Relaxed surfaces of ThY2Ni2 (C2/m)

Miller indices refer to the conventional cell with roughly a = 13.4 Å, b = 3.7 Å, c = 9.7 Å, beta = 105.1°. A slab's termination, or an adsorbate's site, needn't be the most stable one. Unless it was free, the lattice is the bulk crystal's, which may come from another functional.

A (001) slab (8 Ni, 4 Th and 8 Y atoms, net moment 2.4 μB), relaxed in r2SCAN:
20
Lattice="3.638 0 0 -1.819 6.8444 0 0 0 31.9286" pbc="T T F"
Y 1.819 5.953 7.95
Y 1.819 2.38 8.121
Ni 0 4.132 9.268
Ni 1.819 0.031 9.813
Th -0.001 1.69 11.233
Th 1.82 4.983 11.273
Ni 0.001 6.741 12.568
Ni 1.819 2.627 13.168
Y -0.001 4.412 14.376
Y 0 0.821 14.685
Y 1.819 2.862 17.243
Y 0.001 6.115 17.552
Ni 0 1.056 18.761
Ni -0.001 3.786 19.36
Th 1.82 1.993 20.695
Th 1.818 5.545 20.656
Ni 0 3.652 22.115
Ni 0 6.396 22.661
Y 0 1.303 23.808
Y 1.819 4.574 23.978

A (20-3) slab (16 Ni, 8 Th and 16 Y atoms, net moment 4.1 μB), relaxed in r2SCAN:
40
Lattice="3.638 0 0 1.819 19.7567 0 0 0 30.6884" pbc="T T F"
Y 3.638 11.649 8.05
Ni 1.819 13.147 9.402
Th 3.638 15.286 9.705
Y 3.638 8.466 9.851
Ni 1.819 10.515 9.999
Y 3.638 18.884 10.962
Ni 1.819 16.902 11.107
Y 1.819 5.497 11.296
Th 3.638 12.149 11.426
Ni 1.819 14.331 11.722
Ni 3.638 7.179 12.523
Y 1.819 2.325 12.935
Th 1.819 9.259 12.999
Y 3.638 16.089 13.171
Ni 3.638 4.49 13.288
Y 1.819 19.111 14.175
Ni 3.638 10.949 14.291
Y 1.819 13.08 14.385
Th 1.819 6.191 14.717
Ni 3.638 8.279 15.075
Ni 1.819 1.144 15.613
Th 3.638 3.232 15.972
Y 1.819 16.099 16.304
Ni 3.638 18.23 16.397
Y 1.819 10.068 16.513
Ni 1.819 4.932 17.4
Y 3.638 13.09 17.517
Th 3.638 0.164 17.689
Y 3.638 7.097 17.753
Ni 1.819 2.243 18.166
Ni 1.819 14.848 18.966
Th 3.638 17.03 19.262
Y 3.638 3.926 19.393
Ni 1.819 12.278 19.581
Y 3.638 10.295 19.726
Ni 1.819 18.664 20.689
Y 1.819 0.956 20.838
Th 3.638 13.893 20.983
Ni 1.819 16.032 21.287
Y 3.638 17.53 22.638

A (10-1) slab (12 Ni, 6 Th and 12 Y atoms, net moment 2.9 μB), relaxed in r2SCAN:
30
Lattice="3.638 0 0 0 14.12 0 0 0 28.7984" pbc="T T F"
Y 0 11.541 7.989
Th 0 1.364 8.755
Ni 1.819 13.33 8.946
Y 0 5.166 9.207
Ni 1.819 3.253 9.759
Ni 1.819 10.901 10.146
Y 0 8.769 10.374
Ni 1.819 0.89 10.941
Th 0 12.822 11.139
Y 0 2.942 11.953
Y 1.819 6.143 12.301
Th 1.819 10.315 13.228
Ni 0 8.209 13.291
Y 1.819 0.264 13.804
Ni 0 12.267 14.144
Ni 0 5.767 14.655
Y 1.819 3.65 14.994
Ni 0 9.825 15.508
Th 1.819 7.719 15.571
Y 1.819 11.891 16.498
Y 0 0.972 16.845
Th 0 5.212 17.659
Ni 1.819 3.024 17.857
Y 0 9.265 18.425
Ni 1.819 7.133 18.653
Ni 1.819 0.661 19.039
Y 0 12.868 19.592
Ni 1.819 4.704 19.853
Th 0 2.55 20.043
Y 0 6.493 20.809

A (20-1) slab (8 Ni, 4 Th and 8 Y atoms, net moment 1.7 μB), relaxed in r2SCAN with the first 6 atoms held:
20
Lattice="3.638 0 0 1.819 10.105 0 0 0 27.956" pbc="T T F"
Th 1.819 9.439 12.431
Ni 3.638 7.336 12.539
Y 1.819 5.602 13.772
Y 1.819 2.008 14.184
Ni 3.638 0.275 15.417
Th 3.638 8.277 15.525
Y 3.638 4.221 7.891
Th 3.638 0.645 9.157
Ni 1.819 2.773 9.191
Y 1.819 6.668 10.221
Ni 3.638 8.937 10.316
Ni 1.819 1.244 11.338
Y 3.638 3.561 11.298
Ni 1.819 6.366 16.618
Y 3.638 4.049 16.658
Ni 1.819 8.779 17.64
Y 1.819 0.943 17.735
Ni 1.819 4.837 18.765
Th 3.638 6.965 18.799
Y 3.638 3.389 20.065
